Relaxed point defects in Sc3Ga5O12 (Ia-3d)

Each is one defect in a periodic cell, named by the atoms that it adds and removes. Nearby atoms may have rearranged, and its site needn't be the most stable one. Unless it was free, the lattice is the bulk crystal's, which may come from another functional.

One interstitial B atom (BGa20O48Sc12, charge +3), loosely relaxed in r2SCAN:
81
Lattice="5.975 5.975 -5.975 5.975 5.975 5.975 5.975 -5.975 -5.975" pbc="T T T"
O 11.323 0.798 -10.06
B 10.303 1.722 -9.598
O 10.788 2.987 -8.888
Ga 10.387 -0.527 -8.706
O 9.379 1.095 -8.655
O 13.238 2.22 -8.727
Ga 12.016 2.81 -7.483
O 8.278 3.18 -7.082
O 7.88 -0.179 -6.666
O 12.596 4.153 -6.402
O 6.682 -4.164 -6.196
O 11.231 1.782 -6.202
Ga 9.052 -1.424 -6.013
Ga 6.021 0.018 -5.973
Sc 14.886 4.459 -6.035
Ga 8.916 4.467 -5.932
Ga 17.859 5.984 -5.937
Sc 8.958 1.489 -5.738
O 6.712 1.8 -5.608
O 13.649 6.27 -5.336
O 10.194 -0.284 -5.162
O 7.736 5.693 -5.168
O 8.392 -2.709 -4.903
O 14.122 2.685 -4.829
O 9.667 3.311 -4.742
Sc 6.293 -2.841 -4.545
Ga 5.999 3.009 -4.465
Sc 11.921 3.008 -4.485
O 11.644 5.253 -4.217
O 6.265 -0.778 -4.075
O 12.286 0.73 -4.079
O 15.156 4.771 -3.897
O 9.337 7.145 -3.722
O 8.683 1.176 -3.634
O 4.755 2.319 -3.312
O 13.067 8.252 -3.274
O 7.162 3.706 -3.241
Sc 13.424 5.985 -3.126
Sc 10.503 -0.018 -2.952
Sc 4.511 0.282 -3.018
Ga 14.859 3.035 -3.048
Ga 10.506 5.958 -2.973
Ga 9.047 8.946 -2.973
Ga 7.483 -0.018 -2.935
Ga 8.989 3 -2.941
Sc 7.572 5.958 -2.904
O 10.788 2.28 -2.677
O 13.105 3.776 -2.65
O 8.682 -1.211 -2.277
O 2.705 1.331 -2.154
O 9.281 4.826 -2.226
O 6.266 0.799 -1.831
O 5.919 5.401 -1.776
O 11.703 6.67 -1.806
Sc 6.069 3.042 -1.465
Ga 11.945 2.99 -1.472
O 3.912 3.854 -1.508
Sc 11.909 8.94 -1.447
O 8.287 2.772 -1.131
O 9.721 8.665 -1.147
O 4.106 -0.353 -0.788
O 10.115 0.277 -0.747
O 7.881 6.249 -0.616
O 11.252 4.152 -0.22
Ga 5.894 -0.018 -0.069
Ga 8.879 1.434 -0.083
Sc 8.991 4.544 -0.003
Sc 2.934 1.388 0.096
Ga 6.05 5.989 0.113
Ga 9.027 7.491 0.058
O 5.124 1.892 0.193
O 11.25 10.153 0.315
O 6.735 4.155 0.353
O 10.211 6.302 0.764
O 9.582 2.461 1.28
Ga 5.899 2.972 1.477
O 8.793 4.899 2.379
O 4.831 3.719 2.748
Ga 8.709 3.173 3.061
Ga 7.517 6.064 3.092
O 6.347 5.255 4.229

One interstitial B atom (BGa20O48Sc12, charge +1), loosely relaxed in r2SCAN:
81
Lattice="5.975 5.975 -5.975 5.975 5.975 5.975 5.975 -5.975 -5.975" pbc="T T T"
O 11.45 0.51 -10.016
B 10.638 1.639 -9.445
Ga 10.408 -0.578 -8.81
O 13.282 2.264 -8.693
O 9.565 1.121 -8.574
Ga 11.748 2.859 -7.73
O 8.271 3.245 -7.099
O 7.881 -0.184 -6.816
O 12.583 4.099 -6.414
O 11.174 1.806 -6.279
O 6.649 -4.154 -6.163
Sc 14.848 4.465 -6.061
Ga 8.965 -1.44 -6.025
Ga 11.934 0.025 -5.931
Ga 8.931 4.509 -5.923
Sc 8.98 1.525 -5.799
O 6.704 1.799 -5.678
O 13.747 6.255 -5.337
O 10.117 -0.276 -5.216
O 7.705 5.668 -5.161
O 14.13 2.673 -4.851
O 8.321 -2.641 -4.825
O 9.678 3.313 -4.753
Sc 11.944 3.01 -4.589
Sc 6.171 -2.794 -4.498
Ga 6.003 2.967 -4.468
O 6.341 -0.691 -4.236
O 12.205 0.751 -4.152
O 11.725 5.239 -4.19
O 15.076 4.704 -3.791
O 9.325 7.165 -3.778
O 8.663 1.197 -3.676
O 4.755 2.342 -3.291
O 13.25 8.251 -3.295
O 7.16 3.621 -3.215
Sc 4.481 0.121 -3.089
Ga 10.485 5.965 -3.055
Sc 13.432 5.999 -3.086
Ga 7.47 -0.004 -2.976
Sc 10.461 0.032 -2.956
Ga 14.826 2.916 -3.023
Sc 7.486 6.046 -2.984
Ga 2.948 -2.745 -2.918
Ga 8.976 3.004 -2.933
O 10.736 2.234 -2.659
O 13.076 3.66 -2.664
O 4.591 -1.81 -2.47
O 8.707 -1.155 -2.291
O 2.696 1.144 -2.282
O 9.23 4.861 -2.303
O 6.233 0.737 -1.856
O 11.675 6.71 -1.876
O 5.79 5.187 -1.738
Ga 11.901 2.955 -1.467
Sc 11.946 8.979 -1.461
Sc 5.994 2.964 -1.446
O 3.725 3.384 -1.264
O 9.729 8.695 -1.183
O 8.357 2.759 -1.04
O 10.15 0.268 -0.709
O 7.788 6.298 -0.717
O 4.082 -0.157 -0.492
O 11.181 4.19 -0.304
Ga 5.953 -0.045 -0.068
Sc 8.889 4.616 -0.089
Ga 11.965 6.001 -0.077
Ga 8.972 7.512 -0.034
Ga 11.935 11.922 0.012
Sc 3 1.512 0.051
Ga 9.025 1.481 0.064
O 5.325 1.859 0.274
O 6.703 4.197 0.308
O 11.258 10.114 0.299
O 10.167 6.336 0.689
O 9.96 2.417 1.419
Ga 6.045 2.992 1.508
O 8.587 4.833 2.084
O 4.875 3.701 2.719
Ga 7.446 5.986 2.95
Ga 3.076 2.999 2.97
O 6.318 5.251 4.18

One interstitial B atom (BGa20O48Sc12, charge +2, atomic moments summing to 0.7 μB), loosely relaxed in r2SCAN:
81
Lattice="5.975 5.975 -5.975 5.975 5.975 5.975 5.975 -5.975 -5.975" pbc="T T T"
O 11.401 0.37 -10.084
B 10.568 1.455 -9.725
O 13.129 2.257 -8.723
Ga 10.324 -0.646 -8.606
O 9.72 1.201 -8.619
Ga 11.92 2.973 -7.512
O 8.331 3.197 -7.102
O 7.911 -0.136 -6.823
O 11.217 1.831 -6.252
O 12.639 4.177 -6.306
O 6.615 -4.196 -6.153
Ga 8.97 -1.412 -6.004
Sc 14.859 4.468 -6.034
Ga 11.983 0.041 -5.9
Ga 8.961 4.474 -5.943
Sc 8.973 1.523 -5.764
O 6.724 1.817 -5.664
O 13.702 6.313 -5.324
O 10.146 -0.263 -5.196
O 7.733 5.65 -5.213
O 8.328 -2.688 -4.901
O 14.135 2.67 -4.822
O 9.704 3.325 -4.737
Sc 6.093 -2.759 -4.483
Ga 5.966 2.966 -4.469
Sc 11.938 3.003 -4.476
O 6.339 -0.639 -4.222
O 11.661 5.294 -4.175
O 12.241 0.745 -4.114
O 15.067 4.779 -3.823
O 8.681 1.214 -3.661
O 9.245 7.153 -3.744
O 4.747 2.293 -3.285
O 7.146 3.662 -3.252
O 13.245 8.232 -3.306
Sc 13.387 5.988 -3.123
Ga 7.48 0.025 -2.975
Sc 10.474 -0.01 -2.969
Sc 4.502 0.087 -3.02
Ga 14.833 2.952 -3.042
Sc 7.455 5.978 -2.972
Ga 10.444 5.994 -2.996
Ga 2.974 -2.827 -2.907
Ga 8.981 3.02 -2.942
O 4.788 -2.085 -2.665
O 10.753 2.25 -2.646
O 13.071 3.69 -2.648
O 8.663 -1.191 -2.322
O 9.219 4.851 -2.274
O 2.671 1.232 -2.192
O 6.262 0.76 -1.831
O 11.656 6.74 -1.849
O 5.883 5.292 -1.732
Sc 6.04 3.001 -1.455
Sc 11.92 8.96 -1.473
Ga 11.912 2.961 -1.432
O 3.84 3.748 -1.449
O 9.668 8.689 -1.197
O 8.3 2.778 -1.094
O 10.111 0.23 -0.762
O 4.107 -0.247 -0.667
O 7.827 6.309 -0.68
O 11.181 4.218 -0.302
Ga 8.961 1.459 -0.066
Sc 8.913 4.631 -0.069
Ga 11.976 6.023 -0.06
Ga 5.924 0.018 -0.043
Ga 9.002 7.515 0.011
Ga 11.906 11.884 -0.015
Sc 2.881 1.407 0.093
O 5.202 1.899 0.237
O 11.227 10.076 0.262
O 6.737 4.192 0.35
O 10.177 6.326 0.73
O 9.941 2.341 1.273
Ga 6.012 2.972 1.502
O 8.684 4.834 2.215
O 4.841 3.668 2.718
Ga 3.013 2.982 2.961
Ga 7.488 6.004 3.006
O 6.322 5.221 4.172
